Relaxed structures from a DFT study of an N vacancy near the interface of pseudomorphic Al0.25Ga0.75N on GaN(0001)

They can include metastable forms and reference structures, such as a clean host or a free molecule. Learned potentials proposed many of the starting structures, and made any amorphous part.

A periodic cell (Al20Ga140N159, charge +2, net moment 1 μB), relaxed in r2SCAN:
319
Lattice="12.7344 0 0 0 11.0283 0 0 0 25.7721" pbc="T T T"
N 3.183 1.84 0.664
N 6.366 1.841 0.708
N 9.551 1.839 0.661
N 12.733 1.841 0.706
N 1.589 4.595 0.708
N 4.777 4.58 0.711
N 7.957 4.595 0.707
N 11.144 4.595 0.706
N 0 7.354 0.663
N 3.17 7.363 0.712
N 6.383 7.363 0.658
N 9.55 7.356 0.707
N 1.593 10.108 0.708
N 4.773 10.11 0.708
N 7.96 10.109 0.708
N 11.14 10.109 0.707
Ga 4.779 6.437 1.023
Ga 1.59 0.924 1.32
Ga 4.77 0.927 1.325
Ga 7.969 0.924 1.32
Ga 11.137 0.922 1.326
Ga 3.167 3.663 1.317
Ga 6.383 3.669 1.329
Ga 9.556 3.667 1.325
Ga 12.727 3.673 1.338
Ga 1.57 6.428 1.317
Ga 7.971 6.428 1.315
Ga 11.146 6.433 1.32
Ga 3.182 9.209 1.329
Ga 6.368 9.204 1.316
Ga 9.554 9.193 1.336
Ga 12.73 9.187 1.325
N 1.591 0.924 3.282
N 4.772 0.92 3.288
N 7.96 0.924 3.282
N 11.139 0.921 3.286
N 0.001 3.678 3.294
N 3.178 3.682 3.282
N 6.37 3.684 3.289
N 9.546 3.676 3.286
N 1.593 6.427 3.282
N 7.949 6.426 3.28
N 11.142 6.428 3.282
N 0 9.186 3.287
N 3.19 9.191 3.29
N 6.356 9.188 3.281
N 9.548 9.189 3.294
Ga 3.174 1.814 3.94
Ga 6.374 1.814 3.936
Ga 9.556 1.84 3.935
Ga 12.726 1.84 3.932
Ga 1.577 4.588 3.944
Ga 7.972 4.588 3.943
Ga 11.14 4.59 3.932
Ga 9.574 7.359 3.934
Ga 12.707 7.36 3.938
Ga 1.567 10.128 3.935
Ga 4.774 10.12 3.944
Ga 7.979 10.128 3.935
Ga 11.142 10.116 3.931
Ga 4.772 4.423 3.996
Ga 3.03 7.438 3.995
Ga 6.514 7.438 3.997
N 3.182 1.842 5.883
N 6.365 1.841 5.881
N 9.549 1.837 5.883
N 12.733 1.837 5.881
N 1.589 4.595 5.886
N 4.774 4.597 5.888
N 7.959 4.595 5.885
N 11.141 4.596 5.881
N 0 7.352 5.882
N 3.183 7.353 5.888
N 6.364 7.353 5.889
N 9.547 7.351 5.88
N 1.592 10.109 5.88
N 4.774 10.114 5.885
N 7.955 10.109 5.88
N 11.141 10.108 5.881
Ga 1.584 0.921 6.535
Ga 4.774 0.927 6.539
Ga 7.962 0.921 6.535
Ga 11.141 0.917 6.531
Ga 3.161 3.669 6.549
Ga 6.386 3.669 6.549
Ga 9.556 3.671 6.534
Ga 12.725 3.671 6.535
Ga 1.572 6.421 6.548
Ga 4.773 6.434 6.539
Ga 7.976 6.421 6.548
Ga 11.14 6.429 6.534
Ga 3.183 9.213 6.549
Ga 6.365 9.213 6.548
Ga 9.552 9.192 6.534
Ga 12.73 9.192 6.534
N 1.591 0.919 8.477
N 4.774 0.92 8.479
N 7.956 0.919 8.477
N 11.141 0.919 8.476
N -0.001 3.677 8.48
N 3.183 3.678 8.482
N 6.365 3.678 8.483
N 9.549 3.677 8.478
N 1.591 6.434 8.481
N 4.774 6.434 8.471
N 7.957 6.434 8.481
N 11.141 6.434 8.477
N -0.001 9.191 8.477
N 3.183 9.19 8.483
N 6.365 9.19 8.481
N 9.549 9.191 8.479
Ga 3.181 1.836 9.13
Ga 6.367 1.835 9.132
Ga 9.551 1.838 9.125
Ga 12.732 1.837 9.127
Ga 1.588 4.595 9.133
Ga 4.773 4.596 9.133
Ga 7.962 4.595 9.133
Ga 11.14 4.596 9.128
Ga 3.182 7.352 9.133
Ga 6.366 7.353 9.13
Ga 9.552 7.354 9.13
Ga 12.73 7.355 9.128
Ga 1.586 10.112 9.131
Ga 4.775 10.113 9.134
Ga 7.96 10.112 9.13
Ga 11.142 10.112 9.127
N -0.001 1.836 11.074
N 3.183 1.839 11.07
N 6.366 1.837 11.075
N 9.549 1.839 11.068
N 1.593 4.597 11.076
N 4.772 4.598 11.075
N 7.96 4.597 11.076
N 11.139 4.597 11.074
N 3.183 7.35 11.074
N -0.001 7.353 11.069
N 6.365 7.353 11.069
N 9.549 7.35 11.074
N 1.589 10.111 11.075
N 4.777 10.112 11.076
N 7.955 10.111 11.075
N 11.144 10.111 11.073
Ga 1.591 0.921 11.722
Ga 4.773 0.921 11.724
Ga 7.96 0.921 11.722
Ga 11.14 0.92 11.72
Ga 3.182 3.675 11.723
Ga 6.366 3.677 11.712
Ga 9.55 3.674 11.722
Ga 12.732 3.676 11.71
Ga 1.588 6.435 11.723
Ga 4.776 6.435 11.725
Ga 7.957 6.435 11.723
Ga 11.143 6.434 11.722
Ga 3.182 9.191 11.712
Ga 6.367 9.189 11.723
Ga 9.55 9.191 11.71
Ga 12.732 9.189 11.722
N 1.622 0.938 13.675
N 4.743 0.938 13.676
N 7.989 0.938 13.674
N 11.111 0.938 13.673
N 3.183 3.642 13.675
N 9.549 3.641 13.674
N -0.001 3.677 13.651
N 6.365 3.677 13.652
N 1.56 6.452 13.675
N 4.805 6.452 13.676
N 7.926 6.452 13.675
N 11.172 6.452 13.674
N -0.001 9.155 13.674
N 3.183 9.191 13.652
N 6.366 9.155 13.675
N 9.549 9.191 13.651
Al 3.183 1.839 14.282
Ga 6.367 1.839 14.295
Al 9.55 1.839 14.28
Ga 12.733 1.839 14.293
Ga 1.59 4.596 14.295
Ga 4.775 4.596 14.296
Ga 7.958 4.596 14.295
Ga 11.142 4.596 14.294
Al -0.001 7.353 14.281
Ga 3.183 7.353 14.296
Al 6.366 7.353 14.283
Ga 9.55 7.354 14.294
Ga 1.591 10.11 14.294
Ga 4.774 10.11 14.296
Ga 7.958 10.11 14.294
Ga 11.141 10.11 14.293
N 3.183 1.84 16.174
N 9.55 1.839 16.172
N -0.001 1.875 16.247
N 6.367 1.875 16.249
N 1.56 4.578 16.249
N 7.927 4.578 16.249
N 11.173 4.578 16.247
N 0 7.353 16.173
N 6.366 7.353 16.175
N 9.55 7.389 16.248
N 1.622 10.092 16.248
N 4.744 10.092 16.25
N 7.989 10.092 16.248
N 11.111 10.092 16.247
N 4.805 4.579 16.25
N 3.183 7.389 16.25
Ga 1.597 0.924 16.849
Ga 4.769 0.924 16.849
Ga 7.965 0.924 16.849
Ga 11.136 0.923 16.849
Al 6.366 3.677 16.847
Ga 9.55 3.67 16.849
Al 12.733 3.677 16.845
Ga 11.148 6.438 16.849
Ga -0.001 9.184 16.849
Al 3.182 9.191 16.848
Al 9.55 9.191 16.845
Ga 3.183 3.67 16.851
Ga 1.585 6.438 16.851
Ga 4.781 6.438 16.852
Ga 7.952 6.438 16.851
Ga 6.367 9.184 16.851
N -0.001 3.677 18.739
N 6.366 3.678 18.742
N 3.183 9.191 18.742
N 9.55 9.191 18.738
N 1.624 0.939 18.808
N 4.742 0.939 18.809
N 7.992 0.939 18.808
N 11.109 0.939 18.808
N 3.183 3.639 18.812
N 9.55 3.639 18.808
N 1.559 6.454 18.811
N 4.808 6.453 18.814
N 7.925 6.454 18.811
N 11.175 6.453 18.808
N -0.001 9.153 18.808
N 6.367 9.153 18.811
Ga -0.001 1.845 19.405
Al 3.183 1.838 19.404
Ga 6.367 1.844 19.404
Al 9.551 1.839 19.404
Ga 1.584 4.592 19.403
Ga 4.78 4.593 19.407
Ga 7.954 4.592 19.404
Ga 11.147 4.593 19.404
Ga 3.183 7.36 19.407
Al 6.367 7.353 19.408
Ga 9.552 7.36 19.404
Al 12.733 7.354 19.404
Ga 1.595 10.108 19.404
Ga 4.769 10.108 19.404
Ga 7.966 10.108 19.404
Ga 11.137 10.108 19.405
N 3.183 1.838 21.299
N 9.551 1.839 21.298
N 6.367 7.353 21.308
N 12.733 7.354 21.299
N -0.001 1.877 21.368
N 6.367 1.876 21.369
N 1.557 4.577 21.369
N 4.808 4.578 21.379
N 7.927 4.576 21.369
N 11.175 4.578 21.368
N 3.184 7.391 21.379
N 9.552 7.392 21.368
N 1.623 10.092 21.369
N 4.742 10.093 21.37
N 7.993 10.092 21.368
N 11.11 10.091 21.368
Ga 1.595 0.924 21.961
Ga 4.769 0.925 21.96
Ga 7.967 0.924 21.96
Ga 11.136 0.923 21.961
Ga 3.178 3.667 21.954
Al 6.372 3.674 21.958
Ga 9.553 3.669 21.96
Al 12.731 3.676 21.963
Ga 1.579 6.436 21.954
Ga 4.781 6.438 21.959
Ga 7.959 6.436 21.955
Ga 11.148 6.437 21.96
Al 3.181 9.197 21.959
Ga 6.369 9.191 21.955
Al 9.552 9.192 21.963
Ga 12.732 9.185 21.961
N 1.624 0.941 23.927
N 4.74 0.941 23.928
N 7.995 0.941 23.927
N 11.107 0.94 23.926
N 3.178 3.633 23.927
N 9.551 3.637 23.926
N 6.373 3.672 23.863
N 12.733 3.677 23.863
N 1.55 6.452 23.927
N 7.931 6.452 23.924
N 11.177 6.453 23.927
N -0.001 9.151 23.927
N 3.181 9.199 23.863
N 6.369 9.159 23.925
N 9.551 9.191 23.864
N 4.81 6.455 23.956
Al 3.18 1.833 24.527
Ga 6.37 1.836 24.516
Al 9.553 1.839 24.528
Ga 12.731 1.843 24.517
Ga 1.581 4.591 24.515
Ga 4.778 4.567 24.476
Ga 7.963 4.592 24.513
Ga 11.145 4.594 24.517
Ga 3.159 7.371 24.476
Al 6.39 7.366 24.491
Ga 9.557 7.36 24.515
Al 12.728 7.356 24.527
Ga 1.587 10.114 24.516
Ga 4.773 10.113 24.513
Ga 7.969 10.113 24.515
Ga 11.139 10.111 24.518

A periodic cell (Al20Ga140N159, net moment 1 μB), relaxed in r2SCAN:
319
Lattice="12.7344 0 0 0 11.0283 0 0 0 25.7721" pbc="T T T"
N 6.439 7.397 0.609
N 0.009 1.837 0.716
N 3.19 1.849 0.671
N 9.558 1.847 0.667
N 6.365 1.863 0.723
N 1.591 4.595 0.714
N 4.781 4.642 0.746
N 7.958 4.6 0.71
N 11.149 4.598 0.713
N 3.227 7.339 0.744
N 0.022 7.354 0.668
N 9.578 7.364 0.704
N 1.614 10.101 0.724
N 4.779 10.115 0.712
N 7.979 10.134 0.705
N 11.155 10.112 0.712
Ga 1.607 0.919 1.343
Ga 4.772 0.928 1.341
Ga 7.966 0.943 1.339
Ga 11.141 0.925 1.338
Ga 3.187 3.683 1.344
Ga 9.552 3.678 1.337
Ga 1.605 6.433 1.342
Ga 7.983 6.445 1.316
Ga 11.165 6.44 1.337
Ga 0.011 9.184 1.34
Ga 6.388 9.21 1.317
Ga 9.56 9.2 1.343
Ga 0.002 3.674 1.351
Ga 6.358 3.702 1.369
Ga 4.886 6.501 1.385
Ga 3.203 9.175 1.37
N 1.593 0.885 3.299
N 4.761 0.909 3.296
N 7.938 0.944 3.296
N 11.13 0.916 3.294
N 3.147 3.651 3.293
N 6.293 3.737 3.323
N 9.526 3.676 3.293
N 12.712 3.657 3.303
N 1.564 6.411 3.292
N 7.96 6.432 3.271
N 11.134 6.431 3.293
N 3.206 9.099 3.324
N 6.369 9.204 3.272
N 9.546 9.198 3.295
N 12.732 9.178 3.296
Ga 6.312 7.328 3.801
Ga 3.173 1.821 3.941
Ga 9.54 1.841 3.935
Ga 12.73 1.817 3.932
Ga 6.335 1.865 3.934
Ga 1.564 4.577 3.936
Ga 7.931 4.601 3.928
Ga 11.123 4.59 3.93
Ga 12.723 7.346 3.938
Ga 9.541 7.358 3.926
Ga 1.605 10.065 3.936
Ga 4.77 10.091 3.929
Ga 7.953 10.121 3.926
Ga 11.142 10.107 3.93
Ga 4.66 4.679 3.977
Ga 3.209 7.21 3.973
N 6.325 7.33 5.805
N 3.171 1.828 5.894
N 6.354 1.834 5.886
N 9.539 1.832 5.889
N 12.724 1.828 5.887
N 1.575 4.585 5.892
N 4.758 4.579 5.929
N 7.944 4.588 5.882
N 11.128 4.589 5.885
N 3.163 7.344 5.926
N 9.532 7.348 5.88
N 12.719 7.343 5.892
N 1.583 10.098 5.889
N 4.763 10.104 5.883
N 7.946 10.102 5.879
N 11.134 10.102 5.886
Ga 1.579 0.907 6.525
Ga 4.766 0.912 6.525
Ga 7.945 0.912 6.519
Ga 11.131 0.912 6.524
Ga 3.16 3.662 6.54
Ga 6.357 3.668 6.528
Ga 9.536 3.672 6.522
Ga 12.717 3.666 6.526
Ga 1.57 6.419 6.538
Ga 4.759 6.423 6.535
Ga 7.928 6.431 6.491
Ga 11.123 6.426 6.522
Ga 3.174 9.185 6.529
Ga 6.351 9.169 6.491
Ga 9.539 9.185 6.519
Ga 12.724 9.182 6.526
N 1.581 0.912 8.48
N 4.767 0.912 8.479
N 7.948 0.912 8.474
N 11.132 0.913 8.478
N 3.169 3.668 8.49
N 6.359 3.669 8.485
N 9.538 3.672 8.476
N 12.721 3.669 8.482
N 1.577 6.425 8.489
N 4.767 6.429 8.486
N 7.941 6.432 8.455
N 11.129 6.427 8.476
N 3.174 9.186 8.486
N 6.357 9.177 8.455
N 9.541 9.185 8.475
N 12.724 9.184 8.48
Ga 3.174 1.828 9.118
Ga 6.359 1.831 9.117
Ga 9.539 1.833 9.111
Ga 12.724 1.83 9.117
Ga 1.579 4.588 9.124
Ga 4.764 4.589 9.117
Ga 7.949 4.596 9.11
Ga 11.129 4.59 9.116
Ga 3.172 7.346 9.117
Ga 6.358 7.348 9.114
Ga 9.535 7.345 9.106
Ga 12.72 7.347 9.117
Ga 1.581 10.104 9.119
Ga 4.771 10.101 9.111
Ga 7.945 10.102 9.105
Ga 11.133 10.105 9.115
N 3.177 1.832 11.07
N 6.361 1.832 11.072
N 9.543 1.835 11.065
N 12.727 1.831 11.073
N 1.586 4.592 11.078
N 4.766 4.593 11.073
N 7.954 4.596 11.067
N 11.133 4.593 11.072
N 3.176 7.346 11.073
N 6.361 7.35 11.066
N 9.541 7.345 11.065
N 12.726 7.349 11.069
N 1.582 10.107 11.074
N 4.774 10.106 11.068
N 7.948 10.106 11.064
N 11.137 10.107 11.071
Ga 1.586 0.916 11.713
Ga 4.768 0.915 11.71
Ga 7.954 0.915 11.708
Ga 11.133 0.917 11.71
Ga 3.177 3.67 11.712
Ga 6.361 3.674 11.698
Ga 9.543 3.672 11.709
Ga 12.726 3.672 11.702
Ga 1.583 6.431 11.712
Ga 4.77 6.431 11.71
Ga 7.951 6.431 11.71
Ga 11.135 6.431 11.709
Ga 3.178 9.187 11.699
Ga 6.362 9.185 11.71
Ga 9.542 9.186 11.695
Ga 12.727 9.185 11.712
N 6.364 3.675 13.646
N 12.73 3.675 13.649
N 3.181 9.189 13.647
N 9.547 9.189 13.643
N 1.619 0.936 13.672
N 4.741 0.935 13.671
N 7.987 0.935 13.668
N 11.108 0.936 13.67
N 3.18 3.639 13.672
N 9.547 3.639 13.669
N 1.557 6.45 13.672
N 7.925 6.45 13.67
N 4.803 6.45 13.67
N 11.169 6.45 13.67
N 6.364 9.153 13.67
N 12.731 9.153 13.671
Al 3.181 1.837 14.275
Ga 6.365 1.837 14.286
Al 9.548 1.837 14.273
Ga 12.731 1.837 14.289
Ga 1.588 4.594 14.288
Ga 4.773 4.594 14.287
Ga 7.956 4.594 14.286
Ga 11.139 4.594 14.287
Ga 3.181 7.352 14.287
Al 6.364 7.351 14.274
Ga 9.548 7.352 14.287
Al 12.731 7.351 14.274
Ga 1.589 10.108 14.288
Ga 4.772 10.108 14.287
Ga 7.957 10.108 14.286
Ga 11.139 10.108 14.286
N 3.184 1.839 16.169
N 9.551 1.839 16.167
N 0.001 1.875 16.245
N 6.367 1.875 16.242
N 1.561 4.578 16.244
N 4.806 4.578 16.243
N 7.928 4.578 16.243
N 11.174 4.578 16.244
N 0.001 7.353 16.169
N 3.184 7.389 16.244
N 6.368 7.354 16.168
N 9.552 7.389 16.243
N 1.623 10.092 16.244
N 4.745 10.093 16.244
N 7.991 10.093 16.243
N 11.112 10.092 16.243
Ga 1.599 0.924 16.85
Ga 4.77 0.924 16.849
Ga 7.966 0.925 16.847
Ga 11.137 0.924 16.848
Al 0.001 3.677 16.845
Ga 3.184 3.67 16.849
Al 6.367 3.677 16.843
Ga 9.552 3.67 16.847
Ga 1.587 6.438 16.849
Ga 4.782 6.438 16.848
Ga 7.954 6.438 16.847
Ga 11.15 6.438 16.848
Ga 0.001 9.184 16.848
Al 3.184 9.191 16.844
Ga 6.368 9.185 16.848
Al 9.552 9.192 16.843
N 0.005 3.679 18.737
N 6.37 3.679 18.734
N 3.187 9.193 18.735
N 9.556 9.194 18.734
N 1.629 0.941 18.807
N 4.745 0.943 18.806
N 7.996 0.943 18.804
N 11.114 0.941 18.805
N 3.187 3.641 18.806
N 9.555 3.641 18.804
N 1.564 6.455 18.806
N 4.813 6.456 18.805
N 7.931 6.455 18.804
N 11.182 6.456 18.805
N 0.005 9.155 18.806
N 6.371 9.157 18.805
Ga 0.005 1.848 19.412
Al 3.188 1.843 19.412
Ga 6.371 1.849 19.411
Al 9.556 1.842 19.409
Ga 1.591 4.595 19.414
Ga 4.785 4.595 19.41
Ga 7.957 4.594 19.408
Ga 11.153 4.595 19.41
Al 0.006 7.356 19.411
Ga 3.188 7.362 19.41
Al 6.372 7.356 19.407
Ga 9.557 7.363 19.407
Ga 1.603 10.109 19.413
Ga 4.772 10.111 19.409
Ga 7.97 10.112 19.407
Ga 11.142 10.109 19.41
N 3.19 1.846 21.303
N 9.559 1.843 21.298
N 0.012 7.357 21.3
N 6.377 7.359 21.296
N 0.008 1.881 21.37
N 6.373 1.884 21.369
N 1.567 4.582 21.373
N 4.815 4.582 21.368
N 7.932 4.578 21.365
N 11.183 4.581 21.368
N 3.192 7.396 21.368
N 9.563 7.397 21.363
N 1.634 10.095 21.371
N 4.747 10.098 21.367
N 8.002 10.1 21.364
N 11.12 10.095 21.368
Ga 1.606 0.927 21.977
Ga 4.775 0.93 21.975
Ga 7.972 0.932 21.972
Ga 11.143 0.928 21.973
Al 0.008 3.681 21.975
Ga 3.193 3.676 21.98
Al 6.371 3.684 21.977
Ga 9.558 3.674 21.972
Ga 1.597 6.443 21.979
Ga 4.791 6.443 21.968
Ga 7.966 6.44 21.961
Ga 11.16 6.442 21.971
Ga 0.009 9.188 21.975
Al 3.192 9.193 21.977
Ga 6.375 9.195 21.962
Al 9.56 9.197 21.97
N 1.637 0.943 23.934
N 4.748 0.948 23.932
N 11.116 0.945 23.93
N 7.999 0.954 23.929
N 3.198 3.648 23.94
N 9.559 3.643 23.928
N 0.009 3.68 23.868
N 6.368 3.689 23.872
N 1.577 6.46 23.938
N 4.83 6.466 23.924
N 7.947 6.456 23.913
N 11.194 6.459 23.927
N 0.013 9.156 23.932
N 3.195 9.189 23.873
N 6.379 9.171 23.914
N 9.562 9.199 23.862
Ga 0.009 1.845 24.535
Al 3.193 1.847 24.546
Al 9.559 1.846 24.541
Ga 6.372 1.856 24.539
Ga 1.596 4.598 24.537
Ga 4.789 4.618 24.55
Ga 7.963 4.599 24.53
Ga 11.155 4.599 24.532
Al 0.016 7.357 24.543
Ga 3.21 7.356 24.548
Al 6.395 7.37 24.504
Ga 9.567 7.364 24.524
Ga 1.61 10.109 24.541
Ga 4.78 10.115 24.532
Ga 7.975 10.121 24.526
Ga 11.15 10.113 24.532

A periodic cell (Al20Ga140N159, charge -2, net moment 1 μB), relaxed in r2SCAN:
319
Lattice="12.7344 0 0 0 11.0283 0 0 0 25.7721" pbc="T T T"
N 6.501 7.436 0.551
N 0.016 1.837 0.719
N 3.195 1.853 0.672
N 6.365 1.877 0.73
N 9.565 1.858 0.667
N 1.594 4.596 0.716
N 7.958 4.606 0.708
N 11.154 4.601 0.714
N 0.037 7.356 0.667
N 9.603 7.374 0.695
N 1.629 10.097 0.73
N 4.784 10.118 0.71
N 11.167 10.118 0.711
N 7.997 10.158 0.697
N 4.783 4.672 0.757
N 3.257 7.33 0.754
Ga 4.775 0.929 1.349
Ga 11.145 0.93 1.342
Ga 7.968 0.96 1.346
Ga 9.549 3.688 1.342
Ga 11.179 6.445 1.343
Ga 7.999 6.46 1.306
Ga 0.022 9.184 1.346
Ga 6.407 9.222 1.307
Ga 9.568 9.208 1.343
Ga 1.617 0.915 1.352
Ga 0.007 3.676 1.358
Ga 3.198 3.693 1.359
Ga 6.343 3.726 1.393
Ga 1.626 6.436 1.356
Ga 3.219 9.154 1.395
Ga 4.973 6.554 1.473
N 1.585 0.854 3.305
N 4.753 0.899 3.301
N 11.121 0.915 3.295
N 7.93 0.966 3.298
N 3.106 3.609 3.295
N 12.689 3.642 3.305
N 9.51 3.681 3.294
N 6.244 3.77 3.341
N 1.518 6.395 3.293
N 7.987 6.437 3.257
N 11.127 6.431 3.294
N 3.216 9.041 3.344
N 6.39 9.237 3.257
N 9.547 9.206 3.292
N 12.729 9.172 3.299
Ga 6.267 7.31 3.663
Ga 3.161 1.804 3.942
Ga 9.533 1.849 3.935
Ga 12.728 1.803 3.932
Ga 6.313 1.89 3.932
Ga 1.545 4.564 3.934
Ga 7.902 4.615 3.921
Ga 11.108 4.591 3.928
Ga 12.715 7.339 3.941
Ga 9.535 7.362 3.922
Ga 1.621 10.027 3.938
Ga 4.77 10.067 3.923
Ga 7.951 10.135 3.921
Ga 11.143 10.106 3.93
Ga 4.544 4.763 4.009
Ga 3.234 7.063 4.009
N 6.3 7.318 5.754
N 3.159 1.816 5.9
N 6.346 1.828 5.888
N 9.532 1.831 5.89
N 12.715 1.821 5.89
N 1.561 4.576 5.899
N 7.932 4.585 5.88
N 11.116 4.585 5.886
N 9.521 7.347 5.878
N 12.703 7.338 5.898
N 1.573 10.09 5.894
N 4.754 10.097 5.883
N 7.94 10.099 5.877
N 11.127 10.099 5.887
N 4.744 4.555 5.97
N 3.136 7.343 5.968
Ga 1.571 0.897 6.524
Ga 4.759 0.902 6.52
Ga 7.934 0.907 6.513
Ga 11.122 0.908 6.522
Ga 3.148 3.65 6.548
Ga 6.344 3.662 6.527
Ga 9.521 3.673 6.517
Ga 12.706 3.661 6.524
Ga 1.555 6.413 6.547
Ga 4.747 6.415 6.523
Ga 7.899 6.436 6.463
Ga 11.107 6.424 6.52
Ga 6.341 9.145 6.462
Ga 3.165 9.176 6.529
Ga 9.529 9.182 6.513
Ga 12.716 9.175 6.526
N 7.93 6.429 8.443
N 6.351 9.17 8.443
N 1.571 0.906 8.483
N 4.761 0.908 8.48
N 7.941 0.908 8.473
N 11.124 0.909 8.479
N 3.155 3.659 8.503
N 6.355 3.663 8.492
N 9.53 3.669 8.476
N 12.71 3.664 8.486
N 1.563 6.417 8.503
N 4.761 6.425 8.489
N 11.118 6.423 8.478
N 3.167 9.187 8.495
N 9.534 9.182 8.474
N 12.716 9.18 8.484
Ga 3.167 1.821 9.118
Ga 6.352 1.826 9.114
Ga 9.53 1.83 9.107
Ga 12.716 1.826 9.116
Ga 1.568 4.581 9.128
Ga 4.757 4.585 9.108
Ga 7.94 4.596 9.102
Ga 11.119 4.587 9.113
Ga 3.165 7.341 9.109
Ga 6.35 7.344 9.106
Ga 9.521 7.34 9.097
Ga 12.709 7.343 9.118
Ga 1.574 10.099 9.12
Ga 4.768 10.095 9.104
Ga 7.935 10.095 9.095
Ga 11.125 10.1 9.112
N 3.171 1.828 11.074
N 6.356 1.828 11.075
N 9.537 1.833 11.065
N 12.721 1.829 11.076
N 1.578 4.588 11.085
N 4.76 4.589 11.073
N 7.949 4.595 11.067
N 11.126 4.591 11.073
N 3.169 7.343 11.074
N 6.356 7.348 11.065
N 9.535 7.343 11.062
N 12.718 7.347 11.074
N 1.575 10.104 11.079
N 4.77 10.103 11.068
N 7.942 10.104 11.061
N 11.131 10.105 11.072
Ga 1.581 0.913 11.713
Ga 4.764 0.911 11.708
Ga 7.949 0.912 11.704
Ga 11.127 0.915 11.708
Ga 3.173 3.667 11.709
Ga 6.356 3.672 11.692
Ga 9.536 3.67 11.705
Ga 12.719 3.669 11.702
Ga 1.577 6.429 11.71
Ga 4.765 6.428 11.704
Ga 7.945 6.43 11.706
Ga 11.127 6.429 11.707
Ga 3.174 9.184 11.694
Ga 6.357 9.182 11.706
Ga 9.536 9.184 11.69
Ga 12.721 9.183 11.711
N 6.362 3.674 13.645
N 3.179 9.189 13.647
N 9.545 9.188 13.643
N 1.617 0.935 13.676
N 4.739 0.934 13.672
N 7.986 0.934 13.669
N 11.105 0.935 13.672
N 3.178 3.637 13.674
N 9.544 3.638 13.67
N 12.727 3.673 13.652
N 1.554 6.449 13.674
N 4.802 6.449 13.67
N 7.922 6.449 13.671
N 11.167 6.449 13.671
N 6.362 9.152 13.671
N 12.728 9.152 13.674
Al 3.179 1.836 14.274
Ga 6.363 1.837 14.282
Al 9.546 1.836 14.271
Ga 12.729 1.836 14.288
Ga 1.586 4.593 14.286
Ga 4.771 4.593 14.283
Ga 7.953 4.593 14.283
Ga 11.137 4.593 14.286
Ga 3.179 7.351 14.284
Al 6.362 7.351 14.271
Ga 9.545 7.352 14.284
Al 12.729 7.35 14.273
Ga 1.588 10.107 14.286
Ga 4.77 10.107 14.285
Ga 7.955 10.107 14.284
Ga 11.136 10.107 14.284
N 3.184 1.84 16.169
N 9.552 1.84 16.166
N 0.001 1.876 16.247
N 6.367 1.876 16.242
N 1.561 4.579 16.245
N 4.807 4.579 16.243
N 7.929 4.579 16.243
N 11.175 4.579 16.245
N 0.001 7.354 16.168
N 3.184 7.39 16.244
N 6.368 7.355 16.166
N 9.552 7.391 16.244
N 1.624 10.093 16.245
N 4.745 10.094 16.244
N 7.992 10.094 16.243
N 11.113 10.094 16.243
Ga 4.77 0.926 16.847
Ga 7.966 0.927 16.845
Ga 11.137 0.925 16.848
Al 0.002 3.678 16.846
Ga 3.184 3.671 16.848
Al 6.368 3.679 16.841
Ga 9.552 3.671 16.846
Ga 1.587 6.439 16.848
Ga 4.783 6.439 16.846
Ga 7.954 6.439 16.845
Ga 11.151 6.439 16.847
Ga 0.002 9.185 16.848
Al 3.185 9.192 16.843
Ga 6.368 9.186 16.845
Al 9.553 9.194 16.841
Ga 1.6 0.925 16.85
N 0.009 3.682 18.737
N 6.373 3.682 18.731
N 3.19 9.196 18.733
N 9.56 9.198 18.731
N 1.633 0.944 18.808
N 4.748 0.947 18.805
N 7.999 0.948 18.802
N 11.117 0.944 18.806
N 3.19 3.644 18.806
N 9.559 3.643 18.803
N 1.567 6.457 18.805
N 4.817 6.459 18.802
N 7.935 6.458 18.802
N 11.187 6.458 18.804
N 0.009 9.157 18.806
N 6.374 9.16 18.803
Al 3.191 1.846 19.415
Al 9.559 1.845 19.409
Ga 0.009 1.851 19.415
Ga 6.374 1.853 19.412
Ga 1.595 4.598 19.417
Ga 4.788 4.598 19.41
Ga 7.96 4.595 19.406
Ga 11.157 4.598 19.411
Al 0.012 7.358 19.412
Ga 3.192 7.365 19.41
Al 6.376 7.36 19.405
Ga 9.563 7.366 19.404
Ga 1.607 10.112 19.415
Ga 4.774 10.114 19.408
Ga 7.975 10.116 19.405
Ga 11.147 10.112 19.411
N 9.565 1.848 21.296
N 3.195 1.851 21.303
N 0.021 7.361 21.3
N 6.384 7.365 21.289
N 0.014 1.885 21.371
N 6.377 1.889 21.368
N 1.573 4.586 21.374
N 4.82 4.587 21.364
N 7.937 4.579 21.36
N 11.19 4.584 21.367
N 3.199 7.4 21.364
N 9.573 7.403 21.357
N 1.641 10.098 21.372
N 4.749 10.104 21.362
N 8.011 10.107 21.358
N 11.127 10.1 21.367
Ga 1.613 0.931 21.983
Ga 4.78 0.935 21.98
Ga 7.976 0.939 21.975
Ga 11.149 0.933 21.977
Al 0.015 3.685 21.98
Ga 3.201 3.682 21.988
Al 6.375 3.69 21.981
Ga 9.563 3.679 21.975
Ga 1.607 6.448 21.986
Ga 4.798 6.448 21.97
Ga 7.976 6.443 21.953
Ga 11.169 6.447 21.974
Ga 0.017 9.191 21.98
Al 3.199 9.195 21.982
Ga 6.381 9.204 21.955
Al 9.566 9.202 21.969
N 1.646 0.945 23.937
N 4.755 0.955 23.932
N 8.005 0.966 23.927
N 11.122 0.951 23.93
N 9.566 3.649 23.926
N 0.017 3.683 23.869
N 3.208 3.656 23.943
N 6.371 3.699 23.872
N 1.592 6.466 23.94
N 4.845 6.474 23.914
N 7.965 6.458 23.893
N 11.208 6.464 23.924
N 0.023 9.16 23.933
N 3.205 9.189 23.872
N 6.388 9.188 23.895
N 9.57 9.207 23.856
Ga 0.018 1.849 24.543
Al 9.565 1.854 24.546
Ga 1.605 4.603 24.547
Ga 7.966 4.606 24.534
Ga 11.163 4.604 24.538
Al 0.031 7.361 24.549
Al 6.416 7.384 24.483
Ga 9.578 7.37 24.524
Ga 4.787 10.119 24.537
Ga 7.983 10.131 24.526
Ga 11.159 10.117 24.537
Al 3.201 1.855 24.554
Ga 6.375 1.869 24.55
Ga 4.797 4.636 24.575
Ga 3.232 7.356 24.573
Ga 1.625 10.108 24.553
